Relaxed structures: Fm-3m SrS(100) on I-4 Cu2ZnGeTe4(001)

4 cells of SrS(100) on 2 of Cu2ZnGeTe4(001), with [01-1] along [110]; the film is strained by −0.5% and −0.5% in the plane and +0.4% along its normal. The learned potential PET-MAD placed the film on the substrate, for up to three pairs of terminations. DFT then relaxed up to 6 Å on each side of the interface, with the rest of the substrate held and the rest of the film rigid, and the same atoms of each slab alone.

The interface (16 Cu, 8 Ge, 24 S, 24 Sr, 32 Te and 8 Zn atoms), relaxed in r2SCAN+rVV10:
112
Lattice="5.9938 5.9938 0 -5.9938 5.9938 0 0 0 53.76" pbc="T T F"
Ge 1.368 9.97 7.129
Te 1.425 7.291 7.239
Te -1.348 10.322 7.438
Te 1.09 2.091 7.454
Te -1.075 3.926 7.465
Cu 3.636 6.529 8.25
Zn 0.06 0.183 8.942
Cu 2.967 3.017 8.949
Cu 2.914 8.94 8.873
Zn -0.08 5.886 8.959
Te -1.522 7.536 10.409
Te 1.458 10.464 10.416
Te -1.576 1.617 10.538
Te 1.525 4.445 10.503
Cu 0 2.997 11.98
Ge -2.997 5.994 11.98
Ge 2.997 5.994 11.98
Cu 0 8.991 11.98
Te 1.432 1.493 13.487
Te -1.432 4.501 13.487
Te 1.432 7.486 13.487
Te -1.432 10.495 13.487
Cu 0 0 14.962
Zn -2.997 2.997 14.962
Zn 2.997 2.997 14.962
Cu 0 5.994 14.962
Te -4.501 4.562 16.437
Te 1.493 4.562 16.437
Te -1.493 7.426 16.437
Te 4.501 7.426 16.437
Ge 0 2.997 17.945
Cu -2.997 5.994 17.945
Cu 2.997 5.994 17.945
Ge 0 8.991 17.945
Te -1.565 4.489 19.452
Te 4.429 4.489 19.452
Te -4.429 7.498 19.452
Te 1.565 7.498 19.452
Zn 0 0 20.927
Cu -2.997 2.997 20.927
Cu 2.997 2.997 20.927
Zn 0 5.994 20.927
Te -1.504 1.565 22.402
Te 1.504 4.429 22.402
Te -1.504 7.559 22.402
Te 1.504 10.423 22.402
Cu 0 2.997 23.91
Ge -2.997 5.994 23.91
Ge 2.997 5.994 23.91
Cu 0 8.991 23.91
Te -1.399 10.509 25.341
Te 1.44 1.524 25.399
Te -1.43 4.491 25.411
Te 1.429 7.485 25.464
Cu 0.009 11.971 26.824
Zn -2.925 9.036 26.852
Zn -3 3.101 27.005
Cu -0.119 6.024 26.955
Te 1.49 4.529 28.339
Te 4.449 7.356 28.372
Te -1.38 7.676 28.401
Te 1.233 10.409 28.387
Ge 0.829 2.135 29.312
Cu -3.37 6.356 29.456
S -2.676 5.639 31.546
Sr 0.377 5.694 31.478
Sr 3.264 8.582 31.464
S 0.324 2.645 31.599
Sr -2.557 8.695 31.595
Sr 0.267 11.515 31.603
S 3.333 5.623 31.735
S 0.358 8.598 31.759
S -2.64 2.643 34.564
Sr 0.336 2.626 34.623
Sr -2.661 5.623 34.578
S 0.319 5.602 34.566
Sr 3.321 5.635 34.618
S -2.671 8.611 34.6
Sr 0.348 8.608 34.637
S 0.345 11.626 34.601
S 0.337 2.625 37.612
S -2.66 5.622 37.612
Sr 0.337 5.622 37.612
S 3.333 5.622 37.612
Sr -2.66 8.619 37.612
S 0.337 8.619 37.612
Sr 3.333 8.619 37.612
Sr 0.337 11.616 37.612
Sr 0.337 2.625 40.637
Sr -2.66 5.622 40.637
S 0.337 5.622 40.637
Sr 3.333 5.622 40.637
S -2.66 8.619 40.637
Sr 0.337 8.619 40.637
S 3.333 8.619 40.637
S 0.337 11.616 40.637
S 0.341 2.629 43.647
S -2.656 5.626 43.647
S 3.338 5.626 43.647
S 0.341 8.623 43.647
Sr 0.341 5.625 43.663
Sr -2.655 8.622 43.663
Sr 3.338 8.622 43.663
Sr 0.341 11.619 43.663
Sr 0.34 2.627 46.608
Sr -2.657 5.623 46.608
Sr 3.337 5.623 46.608
Sr 0.34 8.62 46.608
S 0.34 5.625 46.653
S -2.657 8.622 46.653
S 3.337 8.622 46.653
S 0.34 11.618 46.653

The strained slab of Fm-3m SrS(100) alone (24 S and 24 Sr atoms), relaxed in r2SCAN+rVV10:
48
Lattice="5.9938 5.9938 0 -5.9938 5.9938 0 0 0 28.8" pbc="T T F"
S 0.319 2.643 6.87
S -2.677 5.639 6.87
Sr 0.32 5.637 6.917
S 3.317 5.638 6.868
Sr -2.677 8.634 6.917
S 0.319 8.637 6.869
Sr 3.315 8.634 6.917
Sr 0.32 11.633 6.916
Sr 0.316 2.643 9.864
Sr -2.679 5.638 9.863
S 0.315 5.639 9.882
Sr 3.315 5.637 9.862
S -2.68 8.636 9.882
Sr 0.318 8.636 9.863
S 3.313 8.637 9.882
S 0.318 11.633 9.882
S 0.315 2.641 12.891
S -2.682 5.638 12.891
Sr 0.315 5.638 12.891
S 3.312 5.638 12.891
Sr -2.682 8.634 12.891
S 0.315 8.634 12.891
Sr 3.312 8.634 12.891
Sr 0.315 11.631 12.891
Sr 0.315 2.641 15.916
Sr -2.682 5.638 15.916
S 0.315 5.638 15.916
Sr 3.312 5.638 15.916
S -2.682 8.634 15.916
Sr 0.315 8.634 15.916
S 3.312 8.634 15.916
S 0.315 11.631 15.916
S 0.319 2.644 18.926
S -2.678 5.641 18.926
Sr 0.32 5.64 18.942
S 3.316 5.641 18.926
Sr -2.677 8.637 18.942
S 0.319 8.638 18.926
Sr 3.317 8.637 18.942
Sr 0.32 11.634 18.942
Sr 0.319 2.642 21.887
Sr -2.678 5.638 21.887
S 0.319 5.64 21.932
Sr 3.315 5.638 21.887
S -2.678 8.637 21.932
Sr 0.319 8.635 21.887
S 3.316 8.637 21.932
S 0.319 11.634 21.932
